Relaxed crystal structures

HgBH4 (P42/mnm), relaxed in r2SCAN+rVV10:
{"group": "P4_2/mnm", "cell": {"a": 5.057, "c": 11.118}, "sites": [["Hg", "4e", 0, 0, 0.1161], ["B", "4e", 0, 0, 0.3365], ["H", "8j", 0.1482, 0.1482, 0.2767], ["H", "8j", 0.3562, 0.3562, 0.1071]]}

HgB3H2 (Fmmm), relaxed in r2SCAN+rVV10:
{"group": "Fmmm", "cell": {"a": 9.624, "b": 12.155, "c": 10.72}, "sites": [["Hg", "8e", 0.25, 0.25, 0], ["Hg", "8i", 0, 0, 0.377], ["B", "16o", 0.0925, 0.1197, 0], ["B", "16m", 0, 0.0739, 0.1329], ["B", "16n", 0.1486, 0, 0.0821], ["H", "16m", 0, 0.1299, 0.2278], ["H", "16n", 0.2535, 0, 0.143]]}

Hg3(BH4)2Te2 (I213), relaxed in r2SCAN+rVV10:
{"group": "I2_13", "cell": {"a": 9.79}, "sites": [["Hg", "12b", 0.307, 0, 0.25], ["Te", "8a", 0.2727, 0.2727, 0.2727], ["B", "8a", -0.0026, -0.0026, -0.0026], ["H", "8a", 0.069, 0.069, 0.069], ["H", "24c", 0.0009, 0.0342, 0.877]]}

Hg3(BH4)2Te2 (I212121), no spin, relaxed in r2SCAN+rVV10:
{"group": "I2_12_12_1", "cell": {"a": 10.182, "b": 9.766, "c": 9.424}, "sites": [["Hg", "4a", 0.3004, 0, 0.25], ["Hg", "4b", 0.25, 0.3123, 0], ["Hg", "4c", 0, 0.25, 0.307], ["Te", "8d", 0.2629, 0.2715, 0.2833], ["B", "8d", -0.0064, 1.001, 0.9982], ["H", "8d", 0.0193, 0.0665, 0.8899], ["H", "8d", 0.0199, 0.8798, 0.9785], ["H", "8d", 0.0507, 1.0487, 0.1005], ["H", "8d", 0.8733, 0.0045, 1.0177]]}

Hg3(BH4)2Te2 (C2), relaxed in r2SCAN+rVV10:
{"group": "I2", "cell": {"a": 10.223, "b": 9.421, "c": 9.75, "beta": 91.07}, "sites": [["Hg", "2a", 0, 0, 0], ["Hg", "2b", 0.5, 0.885, 0], ["Hg", "4c", 0.2564, 0.4264, 0.791], ["Hg", "4c", 0.0631, 0.6765, 0.2324], ["Te", "4c", 0.0051, 0.3948, 0.2261], ["Te", "4c", 0.0166, 0.9561, 0.2735], ["B", "4c", 0.2469, 0.1982, 0.9922], ["B", "4c", 0.2357, 0.7161, 0.0189], ["H", "4c", 0.1268, 0.1872, 0.9971], ["H", "4c", 0.2834, 0.1615, 0.8785], ["H", "4c", 0.2711, 0.3233, 0.0183], ["H", "4c", 0.2988, 0.1212, 0.0794], ["H", "4c", 0.1299, 0.6732, 0.9745], ["H", "4c", 0.2417, 0.8448, 0.0029], ["H", "4c", 0.3242, 0.6515, 0.9634], ["H", "4c", 0.2538, 0.6923, 0.144]]}

HgBH3Te (Pnma), relaxed in r2SCAN+rVV10:
{"group": "Pnma", "cell": {"a": 8.942, "b": 7.435, "c": 5.97}, "sites": [["Hg", "4a", 0, 0, 0], ["Te", "4c", 0.1626, 0.25, 0.2109], ["B", "4c", 0.0869, 0.25, 0.5783], ["H", "4c", -0.0476, 0.25, 0.5919], ["H", "8d", 0.1484, 0.1145, 0.6441]]}

HgBH3Te (P31), relaxed in r2SCAN+rVV10:
{"group": "P3_1", "cell": {"a": 5.752, "c": 10.867}, "sites": [["Hg", "3a", 0.1786, 0.1402, 0.1667], ["Te", "3a", 0.3198, 0.8778, 0.0061], ["B", "3a", 0.719, 0.255, 0.9594], ["H", "3a", 0.6682, 0.4355, 0.9616], ["H", "3a", 0.7918, 0.2163, 0.8612], ["H", "3a", 0.407, 0.1453, 0.7127]]}

HgBH3Te (I-4), relaxed in r2SCAN+rVV10:
{"group": "I-4", "cell": {"a": 11.818, "c": 5.92}, "sites": [["Hg", "8g", 0.1244, 0.177, -0.005], ["Te", "8g", 0.2856, 0.0486, -0.1913], ["B", "8g", 0.2339, 0.0471, 0.4327], ["H", "8g", 0.2617, 0.1425, 0.3755], ["H", "8g", 0.2967, -0.0243, 0.3574], ["H", "8g", 0.1338, 0.0289, 0.4184]]}

Hg3(BH4)2Te2 (C2), relaxed in r2SCANh:
{"group": "I2", "cell": {"a": 10.303, "b": 9.618, "c": 9.984, "beta": 90.96}, "sites": [["Hg", "2a", 0, 0, 0], ["Hg", "2b", 0.5, 0.8943, 0], ["Hg", "4c", 0.2575, 0.4099, 0.7922], ["Hg", "4c", 0.0591, 0.6695, 0.2183], ["Te", "4c", 0.0029, 0.3936, 0.233], ["Te", "4c", 0.0143, 0.9422, 0.2649], ["B", "4c", 0.2456, 0.1929, 0.9864], ["B", "4c", 0.2336, 0.7027, 0.0211], ["H", "4c", 0.128, 0.178, 1.0045], ["H", "4c", 0.2697, 0.1596, 0.8711], ["H", "4c", 0.267, 0.3163, 0.0109], ["H", "4c", 0.3097, 0.1211, 0.0639], ["H", "4c", 0.1238, 0.6701, 0.9826], ["H", "4c", 0.2475, 0.8273, 0.0034], ["H", "4c", 0.3121, 0.631, 0.963], ["H", "4c", 0.2541, 0.6794, 0.1426]]}

Hg3(BH4)2Te2 (C2), relaxed in r2SCAN+rVV10:
{"group": "C2", "cell": {"a": 14.168, "b": 9.399, "c": 14.114, "beta": 91.71}, "sites": [["Hg", "2a", 0, 0, 0], ["Hg", "2b", 0, 0.4855, 0.5], ["Hg", "4c", 0.0155, 0.946, 0.2727], ["Hg", "4c", 0.0249, 0.4262, 0.7698], ["Hg", "4c", 0.1422, 0.6808, 0.0909], ["Hg", "4c", 0.1705, 0.1977, 0.5968], ["Hg", "4c", 0.2467, 0.379, 0.25], ["B", "4c", 0.1234, 0.2047, 0.868], ["B", "4c", 0.1261, 0.1698, 0.3711], ["B", "4c", 0.1347, 0.7258, 0.8931], ["B", "4c", 0.1406, 0.6545, 0.3705], ["H", "4c", 0.0494, 0.2217, 0.3487], ["H", "4c", 0.059, 0.6763, 0.9173], ["H", "4c", 0.0712, 0.1844, 0.9349], ["H", "4c", 0.0672, 0.7222, 0.3766], ["H", "4c", 0.0809, 0.1717, 0.7939], ["H", "4c", 0.1209, 0.0434, 0.3929], ["H", "4c", 0.1275, 0.8551, 0.8853], ["H", "4c", 0.1282, 0.5257, 0.37], ["H", "4c", 0.1458, 0.3314, 0.8713], ["H", "4c", 0.161, 0.2371, 0.4388], ["H", "4c", 0.1583, 0.6666, 0.82], ["H", "4c", 0.1807, 0.6896, 0.2984], ["H", "4c", 0.1805, 0.1775, 0.3047], ["H", "4c", 0.1947, 0.131, 0.8756], ["H", "4c", 0.1861, 0.6834, 0.4453], ["H", "4c", 0.2011, 0.7014, 0.9509], ["Te", "4c", 0.1154, 0.3976, 0.108], ["Te", "4c", 0.1261, 0.9168, 0.6065], ["Te", "4c", 0.1389, 0.961, 0.1328], ["Te", "4c", 0.1426, 0.4807, 0.6279]]}

Hg3(BH4)2Te2 (P1), relaxed in r2SCAN+rVV10:
{"group": "P1", "cell": {"a": 6.944, "b": 6.653, "c": 6.804, "alpha": 65.22, "beta": 60.62, "gamma": 62.9}, "sites": [["Hg", "1a", 0, 0.5, 0.5], ["Hg", "1a", 0.5936, 0.1038, 0.3549], ["Hg", "1a", 0.396, 0.6267, -0.1093], ["Te", "1a", 0.2572, 0.2485, 0.1829], ["Te", "1a", 0.7222, 0.835, 0.7286], ["B", "1a", 0.0234, 0.0676, 0.8805], ["H", "1a", 0.1482, 0.1854, 0.811], ["H", "1a", 0.8475, 0.1736, 0.8343], ["H", "1a", 0.1298, 0.9075, 0.7774], ["H", "1a", 0.9738, -0.0137, 0.0928], ["B", "1a", 0.5572, 0.5572, 0.3699], ["H", "1a", 0.3671, 0.657, 0.3513], ["H", "1a", 0.5373, 0.457, 0.5746], ["H", "1a", 0.6698, 0.6907, 0.2841], ["H", "1a", 0.6794, 0.4084, 0.2512]]}
